Relaxed surfaces of ZrSi2O6 (C2/c)

Miller indices refer to the conventional cell with roughly a = 12.1 Å, b = 8.6 Å, c = 10.1 Å, beta = 119.0°. A slab's termination, or an adsorbate's site, needn't be the most stable one. Unless it was free, the lattice is the bulk crystal's, which may come from another functional.

A (111) slab (72 O, 24 Si and 12 Zr atoms), relaxed in r2SCAN:
108
Lattice="7.484 0 0 1.0577 13.3817 0 0 0 28.771" pbc="T T F"
O 3.634 5.677 7.706
O 1.291 4.281 7.777
O 2.896 13.326 7.981
O 7.138 2.317 8.134
Si 2.167 5.527 8.146
O 6.343 4.959 8.34
Zr 7.432 0.379 8.451
O 6.935 12.298 8.474
Si 7.42 3.818 8.646
O 4.462 10.656 8.686
Zr 4.545 12.702 8.881
O 1.548 6.684 9.022
O 5.043 7.758 8.983
O 6.81 9.684 9.219
O 4.451 1.071 9.267
Zr 4.88 5.738 9.402
Si 5.222 9.314 9.37
O 1.541 11.145 9.595
Si 7.427 11.135 9.557
O 4.123 3.788 9.696
O 7.78 3.97 10.227
O 0.216 0.561 10.307
Si 4.013 2.296 10.269
O 2.443 1.935 10.623
Si 1.92 7.056 10.617
O 3.579 12.653 10.711
O 1.982 8.634 10.824
O 3.326 6.281 10.93
O 4.628 9.527 10.858
Zr 2.856 10.4 11.029
O 6.777 11.653 10.987
Si 1.623 0.636 11.098
O 5.826 5.345 11.426
O 0.697 6.378 11.408
Si 7.431 4.931 11.515
O 4.832 2.129 11.69
O 1.372 11.062 12.483
Si 7.212 11.217 12.49
O 1.19 0.71 12.619
O 0.461 4.219 12.844
Zr 4.345 5.912 12.927
O 6.531 9.807 12.885
O 4.727 7.817 13.024
O 3.496 3.852 13.142
O 3.898 10.392 13.104
Si 4.39 2.457 13.216
Si 5.102 9.309 13.463
O 6.87 12.277 13.659
O 3.416 1.309 13.838
O 2.423 6.139 13.924
Si 1.892 0.804 14.074
O 1.79 8.829 14.066
O 5.621 2.626 14.227
Zr 1.772 4.093 14.386
Zr 2.301 10.784 14.386
O 5.407 5.561 14.544
Si 1.653 7.383 14.697
O 2.812 12.739 14.705
O 1.121 2.047 14.847
O 7.612 6.878 14.933
O 5.216 9.292 15.112
Si 6.984 12.26 15.308
O 7.532 4.335 15.629
Si 6.638 5.73 15.555
O 6.301 0.369 15.747
O 8.188 11.177 15.667
Zr 6.684 2.275 15.844
O 3.083 3.967 15.927
O 5.555 11.762 15.886
O 2.354 7.477 16.152
Si 4.874 10.352 16.281
O 3.23 10.506 16.288
O 6.197 6.057 17.081
O 5.203 2.841 17.345
Si 3.597 3.256 17.256
O 2.847 1.809 17.363
Si 1.921 7.551 17.673
Zr 1.746 11.169 17.742
O 0.218 1.906 17.842
O 5.309 9.915 17.784
O 7.458 12.042 17.913
O 2.62 12.934 17.947
O 1.101 6.252 18.148
O 1.023 8.915 18.06
Si 1.624 1.131 18.154
O 3.248 4.217 18.544
Si 7.015 5.891 18.502
O 3.329 7.626 18.464
O 6.905 4.399 19.075
O 3.061 10.423 19.176
Si 4.659 10.434 19.214
Zr 6.149 2.449 19.369
Si 6.864 12.254 19.401
O 6.577 7.116 19.504
O 5.276 11.885 19.552
O 1.996 1.503 19.749
O 5.986 0.429 19.788
Zr 7.541 8.866 19.89
Si 3.608 4.369 20.125
O 7.624 10.912 20.085
Zr 3.596 7.807 20.32
O 5.151 9.271 20.297
O 4.686 3.228 20.431
Si 1.377 2.66 20.625
O 3.891 5.87 20.637
O 1.706 8.243 20.79
O 2.253 3.905 20.994
O 7.394 2.509 21.065

A (310) slab (96 O, 32 Si and 16 Zr atoms), relaxed in r2SCAN with the first 59 atoms held:
144
Lattice="10.2657 0 0 2.8722 14.0487 0 0 0 27.9629" pbc="T T F"
O 2.262 3.718 11.542
Si 4.818 10.102 11.552
Si 10.581 10.165 11.703
O 5.243 13.761 11.766
O 3.982 8.798 11.941
O 7.395 2.32 12.123
O 4.051 11.423 12.094
Si 0.874 3.314 12.204
Si 6.007 3.073 12.304
O 10.155 4.607 12.276
O 6.297 10.062 12.286
Zr 7.699 8.31 12.385
O 11.417 8.969 12.352
Zr 8.83 0.962 12.519
O 9.114 7.005 12.686
Zr 2.566 7.664 12.653
Si 4.259 12.9 12.735
O 3.969 5.911 12.752
O 10.376 11.366 12.762
Si 9.392 12.66 12.834
O 6.214 4.55 12.944
O 2.871 13.654 12.915
O 6.284 7.176 13.097
O 5.022 2.212 13.272
Si 9.951 5.809 13.335
Si 5.448 5.872 13.487
O 8.004 12.256 13.496
O 10.232 13.838 13.639
O 1.081 2.726 13.702
O 11.43 6.357 13.825
O 5.099 12.639 14.137
O 8.039 9.396 14.219
Zr 6.569 11.018 14.178
O 9.102 1.63 14.531
O 9.184 5.261 14.654
O 2.906 8.197 14.717
Si 4.818 2.115 14.87
O 5.134 9.78 14.861
Si 10.581 2.178 15.021
O 5.243 5.775 15.085
O 3.982 0.811 15.259
O 4.051 3.436 15.413
O 10.267 8.382 15.442
Si 3.746 9.376 15.522
O 6.297 2.076 15.605
Si 8.879 9.135 15.622
O 2.762 10.669 15.595
Zr 7.699 0.323 15.704
O 1.151 0.982 15.671
Zr 1.436 7.024 15.838
O 11.987 13.067 16.005
Zr 5.439 13.726 15.972
O 10.376 3.379 16.08
Si 4.259 4.913 16.053
O 6.841 11.973 16.071
Si 9.392 4.673 16.153
O 2.871 5.667 16.234
O 9.087 10.612 16.263
O 9.156 13.238 16.416
O 10.123 0.268 7.5
O 5.32 11.601 7.7
Zr 3.591 12.566 7.795
O 6.194 3.405 8.05
O 7.762 7.375 8.036
O 12.415 11.371 8.117
O 10.112 10.07 8.156
O 8.771 2.683 8.601
Si 7.611 3.708 8.644
O 7.379 10.129 8.756
O 2.92 6.559 8.931
Si 10.993 11.17 8.88
O 10.212 12.612 8.897
Si 6.11 11.022 9.016
O 1.393 2.38 9.099
Zr 8.869 8.803 9.068
Zr 10.069 1.247 9.216
Zr 4.891 2.293 9.265
O 3.454 3.951 9.273
O 7.89 5.095 9.327
Si 7.148 6.585 9.278
O 10.506 7.504 9.276
O 6.326 0.958 9.37
O 11.222 4.913 9.427
O 5.593 6.246 9.542
O 4.133 13.559 9.493
Si 1.41 6.502 9.567
O 3.537 0.939 9.713
Si 1.938 3.689 9.8
O 5.011 10.22 9.945
O 6.502 12.37 9.875
Si 9.993 13.761 9.997
Si 5.632 13.676 10.217
Zr 3.976 5.675 10.4
O 11.361 10.791 10.415
O 8.619 0.254 10.468
O 7.582 7.576 10.481
O 5.306 3.371 10.867
O 2.04 6.502 11.107
O 9.147 9.562 11.147
O 9.225 13.258 11.326
O 10.289 2.138 11.41
O 7.766 8.357 16.536
Si 2.465 11.817 16.726
O 10.321 5.882 16.839
Si 8.336 11.934 16.756
O 4.181 8.644 16.894
O 8.192 4.454 17.214
O 8.184 1.556 17.287
O 3.884 12.433 17.325
O 5.063 4.563 17.468
O 1.868 7.838 17.791
O 2.574 0.397 17.884
O 11.902 11.068 17.926
Zr 6.273 2.504 18.009
Si 7.617 8.243 18.137
Si 3.421 8.259 18.247
O 8.006 11.842 18.371
O 6.809 6.961 18.618
O 4.578 1.81 18.718
O 9.095 8.378 18.737
O 6.731 9.532 18.718
Si 8.781 1.588 18.849
Si 8.552 4.496 18.88
Si 6.729 11.082 18.934
O 4.055 6.997 18.971
O 9.867 0.472 19.137
Si 3.013 1.439 19.065
O 2.287 2.966 19.107
O 9.363 3.1 19.14
Zr 5.449 5.632 19.129
Zr 10.681 7.352 19.208
O 3.484 9.566 19.161
O 6.97 4.189 19.314
Zr 3.993 13.21 19.336
Si 12.389 10.457 19.407
O 7.262 1.561 19.464
O 9.24 5.786 19.487
Si 2.601 4.41 19.699
O 1.614 5.609 19.735
O 5.618 11.841 19.659
O 11.37 9.257 19.935
O 2.713 11.798 20.133
O 2.367 0.589 20.277
O 4.064 4.568 20.267

A (31-1) slab (72 O, 24 Si and 12 Zr atoms), relaxed in r2SCAN:
108
Lattice="10.1206 0 0 3.804 12.8731 0 0 0 26.0946" pbc="T T F"
O 5.139 0.344 7.635
O 7.62 1.844 8.087
O 6.251 5.474 8.135
O 4.388 7.657 8.053
Zr 10.645 12.815 8.448
Si 2.947 7.561 8.549
O 2.208 6.175 8.673
O 1.978 1.448 8.803
O 4.686 3.044 8.806
O 6.553 9.198 8.777
O 12.253 8.868 8.858
O 12.678 12.419 8.929
O 10.496 10.85 8.959
Zr 3.921 1.014 9.069
Si 5.608 4.315 9.099
Zr 6.126 7.251 9.218
Si 8.027 2.736 9.296
O 7.154 11.91 9.389
O 4.687 10.851 9.497
Si 6.329 10.558 9.635
Si 11.249 9.764 9.801
O 9.444 2.701 9.905
O 6.972 3.73 9.908
Si 3.512 11.792 9.999
O 4.937 5.413 10.145
Si 11.728 5.571 10.1
O 5.964 0.625 10.16
O 1.742 4.01 10.201
O 10.199 6.088 10.15
O 7.896 7.259 10.182
Zr 1.206 2.112 10.41
O 10.241 8.723 10.484
Si 9.365 7.35 10.739
O 12.448 10.552 10.85
O 3.169 1.673 11.142
O 5.163 7.754 11.105
O 4.038 12.85 11.128
O 6.518 10.096 11.212
O 2.423 6.376 11.275
Si 6.323 0.601 11.775
O 7.871 0.898 12.021
Si 5.636 9.035 12.037
Zr 4.565 5.738 12.091
O 9.721 11.993 12.309
O 3.917 3.919 12.418
O 9.45 7.215 12.378
O 5.426 1.739 12.482
Si 3.916 2.314 12.454
O 4.278 9.797 12.537
Si 12.828 10.118 12.521
O 10.438 2.38 12.668
O 6.357 5.393 12.841
O 11.926 8.858 12.823
Zr 9.583 0.466 13.047
Zr 11.485 6.903 13.047
O 11.045 4.948 13.271
O 6.493 8.413 13.254
O 12.533 11.425 13.427
Si 10.142 3.688 13.573
O 8.571 4.008 13.558
Si 8.934 11.491 13.641
O 7.423 12.067 13.613
O 3.4 6.591 13.716
O 8.933 9.886 13.677
O 3.129 1.812 13.785
Zr 8.285 8.068 14.004
O 1.174 0.034 14.073
Si 7.213 4.771 14.057
Si 2.723 0.331 14.32
O 10.427 7.429 14.82
O 6.332 3.709 14.883
O 8.812 0.956 14.967
O 7.687 6.052 14.99
O 9.681 12.133 14.953
O 10.522 3.254 15.244
Si 3.485 6.455 15.355
O 2.609 5.082 15.611
Zr 11.644 11.694 15.684
O 3.082 0.308 15.934
O 4.954 6.547 15.913
O 2.651 7.717 15.944
O 7.913 8.393 15.949
O 11.108 9.796 15.894
Si 11.242 8.235 15.994
Si 9.338 2.014 16.096
O 5.878 10.075 16.187
O 3.406 11.105 16.189
Si 1.601 4.042 16.294
Si 6.521 3.248 16.459
O 8.163 2.955 16.598
O 5.696 1.896 16.706
Si 4.823 11.07 16.799
Zr 6.724 6.554 16.876
Si 7.242 9.49 16.995
Zr 8.929 12.791 17.025
O 2.354 2.956 17.136
O 10.292 1.387 17.165
O 10.717 4.938 17.237
O 6.297 4.607 17.317
O 8.164 10.762 17.288
O 10.872 12.357 17.292
O 10.642 7.631 17.422
Si 9.903 6.245 17.546
Zr 2.205 0.991 17.646
O 8.462 6.149 18.042
O 6.599 8.332 17.96
O 5.23 11.962 18.008
O 3.907 0.588 18.459

A (011) slab (96 O, 32 Si and 16 Zr atoms), relaxed in r2SCAN with the first 62 atoms held:
144
Lattice="12.2164 0 0 -4.8272 12.5255 0 0 0 27.3658" pbc="T T F"
O 10.863 1.346 11.485
O 8.45 7.393 11.711
Si -3.398 10.896 11.67
Si 3.915 1.723 11.836
O 5.089 2.828 11.919
O 9.065 3.265 11.887
Si 5.123 4.454 11.858
Zr 8.596 5.156 11.866
O 0.103 3.723 12.027
O 0.972 6.23 12.009
Zr 0.641 1.784 12.119
O -1.598 5.864 12.128
Si 1.501 7.761 12.071
Zr -1.773 8.046 12.119
O -1.949 10.228 12.11
Si 7.169 8.332 12.167
O 7.698 9.863 12.229
O -3.649 12.37 12.211
O 8.409 0.739 12.318
O 4.433 0.302 12.351
Si 9.583 1.845 12.402
Zr 0.074 10.936 12.372
Si 3.547 11.639 12.379
O 0.221 8.7 12.527
Si -0.148 5.197 12.568
O 2.634 2.222 12.753
O 2.097 11.231 13.067
O 2.675 7.896 13.171
O 4.873 5.062 13.306
O 4.667 11.129 13.438
O 6.651 7.883 13.61
O 8.127 5.224 13.756
O 10.112 1.978 13.928
O -2.311 8.045 14.06
O -0.113 5.211 14.195
O 0.465 1.876 14.299
O -0.072 10.885 14.613
O 2.341 4.407 14.839
Si 2.71 7.91 14.798
O 2.957 0.279 15.015
Si 11.232 1.468 14.986
Zr 2.488 2.17 14.994
Si 5.196 11.262 14.964
O 6.37 12.367 15.047
O 7.081 3.244 15.137
O 6.211 0.737 15.155
Si 7.61 4.775 15.199
Zr 4.335 5.06 15.247
O 4.16 7.242 15.238
Zr 1.922 11.323 15.247
O 4.511 2.878 15.256
Si 1.061 5.346 15.295
O 2.459 9.384 15.339
O 1.59 6.877 15.357
O -2.527 10.279 15.446
Zr 6.182 7.95 15.5
Si -2.561 8.653 15.507
O 5.714 9.841 15.479
Si -1.353 11.384 15.53
Si 5.961 2.211 15.696
O 6.329 5.714 15.655
O 3.915 11.761 15.881
O 1.537 1.752 7.859
O -1.742 6.12 7.929
O 0.171 11.786 7.892
O 7.311 12.047 8.055
O 10.797 3.245 8.332
O 0.628 7.494 8.327
O 9.533 0.66 8.466
Zr -0.349 1.474 8.516
O 7.591 2.764 8.53
O 2.355 10.19 8.536
O 5.123 4.281 8.627
O 3.366 6.319 8.603
O 7.234 9.273 8.636
Si 8.092 1.311 8.711
O 6.504 6.743 8.789
Zr 2.455 8.075 8.8
O 4.647 8.902 8.839
Si -1.735 4.738 8.875
O 2.552 3.835 9.001
Zr 6.937 4.823 9.03
Si -0.682 6.851 9.017
Si 1.146 11.335 8.97
Si 7.406 10.83 9.123
O 7.245 0.065 9.22
Si 2.251 2.277 9.229
Si 3.739 4.9 9.238
Zr 4.248 11.008 9.227
Si 6.121 8.254 9.286
O 8.998 4.875 9.657
O -0.467 5.344 9.734
O -3.478 10.915 10.041
O 6.051 11.087 9.984
O 0.844 1.993 10.081
O -1.292 7.833 10.151
O 3.37 1.659 10.255
O 0.702 10.956 10.501
O 2.14 8.18 10.67
O 4.002 5.033 10.844
O 6.115 8.201 10.929
O 3.62 10.869 11.001
O 6.597 4.829 11.098
O 8.181 8.277 16.268
O 11.158 2.238 16.364
O 8.664 4.905 16.436
O -1.44 8.074 16.522
O 0.422 4.927 16.695
O 1.861 2.15 16.864
O -0.808 11.448 17.111
O 3.854 5.274 17.215
O 6.04 2.192 17.325
O 1.718 11.114 17.284
O 8.727 2.019 17.382
O 3.029 7.762 17.632
O 5.781 8.231 17.709
O 0.144 0.516 18.145
Zr 10.53 2.098 18.139
Si 8.658 4.853 18.08
Si -1.177 8.207 18.128
Si 0.311 10.83 18.137
Si 7.372 2.277 18.243
Si 3.244 6.256 18.349
Zr 7.841 8.284 18.335
Si 1.416 1.772 18.396
O 0.01 9.272 18.365
O 10.132 4.204 18.527
Si 4.297 8.369 18.49
Zr 0.107 5.032 18.565
O 8.274 6.363 18.577
O 7.545 3.833 18.73
O -2.561 8.826 18.739
Si 6.687 11.796 18.655
O 0.207 2.916 18.83
O -0.804 6.788 18.763
O 7.188 10.343 18.836
Zr 2.911 11.633 18.85
O 5.246 12.447 18.9
O 1.934 5.613 19.039
O 3.981 9.862 19.034
O 7.468 1.06 19.311
O 4.304 6.987 19.437
O 2.391 1.321 19.474
O 1.025 11.355 19.507

A (010) slab (72 O, 24 Si and 12 Zr atoms), relaxed in r2SCAN with the first 36 atoms held:
108
Lattice="10.2657 0 0 -4.5213 10.7816 0 0 0 27.7129" pbc="T T F"
Si -1.387 3.306 11.824
Si 1.998 7.475 11.824
Zr 2.566 0 12.044
O 2.906 2.111 12.343
O -2.295 8.671 12.343
O 0.002 2.851 12.451
O 0.61 7.931 12.451
O 6.284 0.223 12.665
O 3.954 4.465 12.682
O 6.924 6.317 12.682
O 4.593 10.559 12.665
O 7.895 3.87 12.991
O 2.983 6.912 12.991
O 1.164 0.581 13.7
Si 7.69 5.309 13.694
Si 3.187 5.473 13.694
O -0.553 10.201 13.7
Zr 1.436 2.695 13.856
Zr -0.825 8.086 13.856
Si 5.448 0.082 14.019
O 1.708 4.81 14.012
O -1.096 5.972 14.012
Si 5.429 10.7 14.019
O 5.243 1.521 14.722
O 5.634 9.261 14.722
O 9.184 0.926 15.031
O 6.854 5.168 15.048
O 4.024 5.614 15.048
O 1.693 9.856 15.031
O 2.871 2.54 15.262
O -2.259 8.241 15.262
O -0.034 3.28 15.369
O 0.645 7.502 15.369
Zr 0.306 5.391 15.669
Si 4.259 2.084 15.888
Si -3.648 8.697 15.888
O 4.924 3.736 7.791
O 5.953 7.046 7.791
O 7.444 2.214 8.201
O 3.433 8.568 8.201
O 4.353 0.619 8.305
O -3.742 10.163 8.305
O -1.282 4.339 8.723
Zr 5.439 5.391 8.67
O 1.894 6.442 8.723
O -0.138 1.933 8.786
Zr 5.51 2.158 8.817
Zr 5.367 8.623 8.817
O 0.749 8.849 8.786
Si 8.732 2.723 8.969
Si 2.146 8.058 8.969
Si 0.295 0.479 9.395
Si 0.317 10.302 9.395
O 6.235 0.271 9.869
O 6.839 4.809 9.914
Si -1.879 5.297 9.947
Si 2.49 5.485 9.947
O 4.038 5.972 9.914
O 4.642 10.511 9.869
O 2.568 3.899 10.321
O -1.957 6.882 10.321
O 4.891 2.809 10.646
O 5.986 7.972 10.646
O 1.273 0.546 10.663
O 8.291 2.293 10.662
O 2.587 8.489 10.662
O -0.661 10.235 10.663
O -0.985 4.705 11.126
O 1.597 6.076 11.126
Zr 7.699 0 11.27
Si 3.633 3.341 11.49
Si -3.021 7.441 11.49
Si -0.76 2.05 16.223
Si 1.372 8.732 16.223
Zr 5.439 5.391 16.443
O 3.857 0.686 16.587
O -3.246 10.096 16.587
O 1.6 4.845 17.05
O -0.988 5.937 17.05
O 8.247 2.582 17.067
O 4.847 3.098 17.051
O 6.03 7.684 17.051
O 2.63 8.2 17.067
O 0.304 1.492 17.392
O 0.308 9.29 17.392
Si 4.751 0.094 17.766
O 6.299 0.582 17.799
O 6.903 5.12 17.843
O 3.974 5.662 17.843
O 4.579 10.2 17.799
Si -4.139 10.688 17.766
Si 2.577 4.911 18.318
Si -1.966 5.87 18.318
Si 4.406 2.667 18.744
Si 6.471 8.114 18.744
Zr 7.628 3.232 18.896
O 3.01 3.458 18.927
O -2.398 7.324 18.927
Zr 3.249 7.549 18.896
Zr 7.699 0 19.043
O 4.154 1.051 18.99
O -3.543 9.73 18.99
O -1.481 4.772 19.408
O 2.093 6.01 19.408
O 5.694 3.177 19.512
O 5.184 7.604 19.512
O 8.214 1.655 19.922
O 2.664 9.126 19.922

A (010) slab (120 O, 40 Si and 20 Zr atoms), relaxed in r2SCAN with the first 36 atoms held:
180
Lattice="10.2657 0 0 -4.5213 10.7816 0 0 0 36.3618" pbc="T T F"
Si -0.874 2.084 16.149
Si 1.485 8.697 16.149
Zr 5.439 5.391 16.368
O 5.099 3.28 16.668
O 5.778 7.502 16.668
O 8.004 2.54 16.775
O 2.874 8.241 16.775
O 4.051 0.926 17.007
O 1.721 5.168 16.99
O -1.109 5.614 16.99
O -3.44 9.856 17.007
O 0.111 1.521 17.316
O 0.501 9.261 17.316
Si 0.315 0.082 18.019
O 6.841 4.81 18.025
O 4.036 5.972 18.025
Si 0.297 10.7 18.019
Zr 6.569 2.695 18.181
Zr 4.308 8.086 18.181
O 6.297 0.581 18.337
Si 2.557 5.309 18.343
Si -1.946 5.473 18.343
O 4.58 10.201 18.337
O 2.762 3.87 19.046
O -2.15 6.912 19.046
O 1.151 0.223 19.372
O -1.179 4.465 19.355
O 1.791 6.317 19.355
O -0.54 10.559 19.372
O 5.134 2.851 19.586
O 5.743 7.931 19.586
O 8.039 2.111 19.694
O 2.838 8.671 19.694
Zr 7.699 0 19.993
Si 3.746 3.306 20.213
Si -3.134 7.475 20.213
O 5.01 3.79 7.76
O 5.867 6.992 7.76
O 4.395 0.632 8.228
O -3.784 10.15 8.228
O 7.513 2.282 8.295
O 3.364 8.499 8.295
Zr 5.548 2.176 8.74
Zr 5.329 8.606 8.74
O -0.111 1.912 8.803
Zr 5.439 5.391 8.766
O 0.723 8.869 8.803
O -1.102 4.328 8.901
O 1.714 6.453 8.901
Si 8.801 2.734 9.104
Si 2.076 8.047 9.104
Si 0.278 0.44 9.352
Si 0.334 10.342 9.352
O 6.249 0.301 9.844
O 4.628 10.481 9.844
O 6.931 4.853 9.938
O 3.946 5.928 9.938
Si -1.777 5.295 10.043
Si 2.389 5.486 10.043
O 2.405 3.874 10.254
O -1.794 6.907 10.254
O 4.799 2.835 10.509
O 6.079 7.947 10.509
O 1.259 0.486 10.617
O -0.647 10.296 10.617
O 8.381 2.347 10.772
O 2.497 8.435 10.772
Zr 7.699 0 11.263
O -0.989 4.76 11.348
O 1.6 6.021 11.348
Si 3.525 3.319 11.356
Si -2.914 7.463 11.356
Zr 2.566 0 11.978
Si -1.358 3.348 12.027
Si 1.97 7.433 12.027
O 2.853 2.128 12.28
O -2.241 8.653 12.28
O 3.844 4.485 12.465
O 7.033 6.296 12.465
O 6.323 0.277 12.665
O -0.084 2.68 12.66
O 0.695 8.102 12.66
O 4.554 10.504 12.665
O 7.786 3.78 13.123
O 3.091 7.002 13.123
Si 7.671 5.34 13.631
Si 3.206 5.441 13.631
O 1.181 0.514 13.672
O -0.569 10.267 13.672
Zr 1.464 2.65 13.911
Zr -0.852 8.131 13.911
Si 5.456 0.097 13.996
O 1.729 4.784 14
O -1.117 5.998 14
Si 5.422 10.685 13.996
O 5.276 1.527 14.731
O 5.601 9.254 14.731
O 9.212 0.935 15.018
O 6.808 5.328 14.979
O 4.069 5.454 14.979
O 1.666 9.847 15.018
O 2.888 2.51 15.282
O -2.277 8.272 15.282
O -0.015 3.287 15.404
O 0.627 7.495 15.404
Zr 0.306 5.391 15.663
Si 4.287 2.074 15.892
Si 6.591 8.707 15.892
Si 8.851 3.317 20.47
Si 2.026 7.465 20.47
Zr 2.566 0 20.699
O 2.887 2.104 20.958
O -2.276 8.678 20.958
O -0.016 2.881 21.08
O 0.628 7.9 21.08
O 3.926 4.456 21.344
O 6.951 6.326 21.344
O 6.33 0.063 21.383
O 4.547 10.719 21.383
O 7.862 3.863 21.631
O 3.015 6.918 21.631
O 1.143 0.607 22.362
Si 7.682 5.294 22.365
Si 3.195 5.488 22.365
O -0.532 10.175 22.362
Zr 1.409 2.741 22.451
Zr -0.797 8.041 22.451
Si 5.467 0.05 22.73
O 1.691 4.876 22.689
O -1.08 5.905 22.689
Si 5.41 10.731 22.73
O 5.352 1.611 23.239
O 5.525 9.171 23.239
O 2.956 2.711 23.702
O 6.815 5.114 23.696
O 4.063 5.668 23.696
O -2.344 8.07 23.702
O 9.294 0.906 23.897
O 1.583 9.876 23.897
O 0.019 3.262 24.082
O 0.592 7.519 24.082
Si 4.231 2.043 24.335
Si -3.619 8.739 24.335
Zr 0.306 5.391 24.384
O 3.861 0.63 25.014
Si -0.653 2.072 25.005
Si 1.265 8.71 25.005
O -3.249 10.151 25.014
Zr 5.439 5.391 25.098
O 4.757 3.044 25.59
O 6.12 7.738 25.59
O 1.614 4.905 25.745
O -1.002 5.876 25.745
O 8.339 2.556 25.852
O 2.538 8.226 25.852
O 0.467 1.516 26.108
O 0.145 9.265 26.108
Si 4.65 0.096 26.319
Si -4.038 10.686 26.319
O 6.207 0.538 26.423
O 4.671 10.244 26.423
O 6.889 5.09 26.517
O 3.989 5.691 26.517
Si 2.594 4.951 27.01
Si -1.983 5.83 27.01
Si 4.337 2.656 27.258
Si 6.54 8.125 27.258
O 3.975 1.062 27.461
O -3.363 9.719 27.461
Zr 7.699 0 27.596
Zr 7.59 3.215 27.622
O 2.984 3.478 27.559
O -2.372 7.303 27.559
Zr 3.287 7.567 27.622
O 5.625 3.108 28.067
O -1.523 4.759 28.134
O 2.135 6.022 28.134
O 5.253 7.673 28.067
O 8.128 1.601 28.602
O 2.75 9.18 28.602

A (40-1) slab (96 O, 32 Si and 16 Zr atoms), relaxed in r2SCAN with the first 52 atoms held:
144
Lattice="8.6489 0 0 -4.3244 18.4638 0 0 0 26.9559" pbc="T T F"
O 7.352 1.511 11.405
Zr 6.487 5.496 11.393
O 5.621 9.48 11.381
O 4.974 3.919 11.523
Si 4.455 8.374 11.633
Si 2.325 15.005 11.563
O 5.081 6.913 11.663
O 0.971 15.764 11.942
O 2.318 0.229 11.996
O 5.312 13.423 11.963
Zr -0.35 17.182 12.142
O 5.295 0.137 12.342
O 0.988 2.478 12.322
O -2.006 15.672 12.289
O 0.757 8.988 12.621
Si 6.649 0.896 12.721
Si 0.13 7.527 12.652
O 0.649 11.982 12.762
O 1.297 6.421 12.903
Zr 2.162 10.405 12.892
O 3.028 14.389 12.88
O 3.675 8.828 13.021
Si 2 1.45 13.062
Si 4.194 13.283 13.131
O 3.568 11.822 13.162
O 3.353 2.209 13.441
O 6.331 5.138 13.494
O 3.337 18.332 13.461
Zr 4.674 3.628 13.641
O 6.331 2.117 13.787
O 3.353 5.046 13.841
O -0.988 7.387 13.82
O -0.757 13.897 14.12
Si 2 5.805 14.22
Si -0.13 12.436 14.15
O -0.649 16.891 14.26
O 1.297 0.835 14.378
O -1.297 11.33 14.402
Zr -2.162 15.314 14.39
O 4.974 13.738 14.52
Si 6.649 6.36 14.56
Si -4.194 18.193 14.63
O -3.568 16.732 14.661
O 5.295 7.118 14.939
O 0.988 4.778 14.96
O 2.318 10.048 14.993
Zr 3.975 8.537 15.139
O 2.318 7.026 15.286
O 5.295 9.955 15.339
O 0.988 12.296 15.319
O 5.081 0.342 15.618
Si 0.13 17.345 15.649
O 7.148 4.112 7.388
O 1.146 1.358 7.54
O 1.964 4.087 7.477
O -1.141 17.896 7.749
O 4.376 5.373 7.799
Zr 0.344 3.058 7.851
O 3.65 12.732 8.037
O 0.531 15.61 8.138
Si 5.881 4.701 8.254
Si 2.779 5.173 8.4
O 3.019 10.127 8.401
Zr 2.018 14.117 8.422
Si 4.049 11.325 8.538
O 3.447 15.548 8.466
O 1.574 6.291 8.627
O 0.803 12.575 8.632
Si -0.383 16.803 8.581
O 5.404 3.405 9.11
O -1.735 8.618 9.133
O 5.441 10.894 9.111
Zr 2.035 0.563 9.219
Zr -0.211 7.266 9.229
O 6.65 5.806 9.257
O 0.936 8.83 9.339
O -3.658 17.616 9.468
O 0.54 2.365 9.742
Si 4.365 16.141 9.663
Si 2.305 9.505 9.757
O 3.083 4.513 9.859
O -3.031 15.105 9.899
O 3.438 1.907 9.992
Si -2.194 9.889 10.025
O -0.679 17.182 10.081
Si 4.162 3.323 10.168
O 3.34 8.477 10.442
O -0.967 10.812 10.429
O 2.013 13.861 10.439
Zr 0.317 12.28 10.542
O 2.098 10.776 10.763
O -0.997 13.713 10.772
O 3.388 16.084 10.966
Si -0.141 2.64 11.209
O -0.745 4.119 11.194
O -0.555 7.018 11.224
Si -2.335 14.472 11.219
Si -1.934 10.593 15.676
Zr 6.587 1.805 15.799
O 5.039 3.374 15.87
O -1.297 5.741 15.871
O 8.079 0.225 16.066
Si 1.99 11.256 16.065
O 1.153 16.17 16.116
Si -0.069 4.702 16.2
O -0.865 9.521 16.249
O -0.698 3.218 16.298
O 3.35 11.978 16.471
O -2.331 15.011 16.526
Zr 4.639 13.43 16.742
O -2.269 11.736 16.829
O -1.103 17.345 16.802
O 3.274 14.818 16.935
O 3.68 8.486 17.157
Si 4.313 3.756 17.315
O 3.032 2.675 17.437
O 3.721 5.229 17.429
O 1.277 10.635 17.373
Si 2.028 15.691 17.401
O 0.781 5.272 17.464
Zr 2.182 6.671 17.518
Si -2.156 16.32 17.52
O 6.309 1.115 17.634
Si 0.081 9.528 17.595
O 0.796 8.104 17.774
O -3.482 17.027 18.013
O 1.03 14.662 18.283
O 2.458 16.934 18.332
Zr 3.723 18.462 18.279
Si 2.773 1.497 18.461
O 5.303 3.267 18.568
O 5.07 13.017 18.622
Si 3.931 8.736 18.711
O 1.322 1.046 18.751
O -0.888 10.082 18.766
Zr -2.349 11.484 18.827
Si -0.427 14.364 18.784
O -1.383 15.623 18.832
Si 5.682 1.711 19.007
O 4.115 1.078 19.241
O 4.829 9.928 19.177
O -0.854 12.966 19.298
O 3.144 7.555 19.37
O 6.888 1.146 19.898
